Relaxed crystal structures

Bi2RhS4Cl (C2/m), relaxed in r2SCAN+rVV10:
{"group": "C2/m", "cell": {"a": 11.581, "b": 3.766, "c": 8.982, "beta": 115.24}, "sites": [["Bi", "4i", 0.1944, 0, 0.7408], ["Rh", "2a", 0, 0, 0], ["S", "4i", 0.1542, 0, 0.284], ["S", "4i", 0.3871, 0, 0.0436], ["Cl", "2d", 0, 0.5, 0.5]]}

HfRhBi (F-43m), relaxed in r2SCAN+rVV10:
{"group": "F-43m", "cell": {"a": 6.355}, "sites": [["Hf", "4a", 0, 0, 0], ["Bi", "4b", 0.5, 0.5, 0.5], ["Rh", "4c", 0.25, 0.25, 0.25]]}

Hf2RhIrBi2 (P-4m2), relaxed in r2SCAN+rVV10:
{"group": "P-4m2", "cell": {"a": 4.507, "c": 6.379}, "sites": [["Rh", "1a", 0, 0, 0], ["Ir", "1c", 0.5, 0.5, 0.5], ["Hf", "2g", 0, 0.5, 0.2535], ["Bi", "2g", 0, 0.5, 0.7557]]}

Hf3RhIr2Bi3 (P3m1), relaxed in r2SCAN+rVV10:
{"group": "P3m1", "cell": {"a": 4.514, "c": 11.049}, "sites": [["Rh", "1a", 0, 0, 0], ["Ir", "1c", "2/3", "1/3", 0.3337], ["Ir", "1b", "1/3", "2/3", 0.6682], ["Hf", "1a", 0, 0, 0.25], ["Hf", "1c", "2/3", "1/3", 0.5843], ["Hf", "1b", "1/3", "2/3", 0.9176], ["Bi", "1a", 0, 0, 0.7525], ["Bi", "1c", "2/3", "1/3", 0.0817], ["Bi", "1b", "1/3", "2/3", 0.4174]]}

Y2RhAgBi2 (I-42d), relaxed in r2SCAN+rVV10:
{"group": "I-42d", "cell": {"a": 6.72, "c": 13.31}, "sites": [["Rh", "4a", 0, 0, 0], ["Ag", "4b", 0, 0, 0.5], ["Bi", "8d", 0.2439, 0.25, 0.125], ["Y", "8d", 0.7658, 0.25, 0.125]]}

Sc2RhAgBi2 (P-4m2), relaxed in r2SCAN+rVV10:
{"group": "P-4m2", "cell": {"a": 4.55, "c": 6.609}, "sites": [["Rh", "1a", 0, 0, 0], ["Ag", "1c", 0.5, 0.5, 0.5], ["Sc", "2g", 0, 0.5, 0.2283], ["Bi", "2g", 0, 0.5, 0.7565]]}
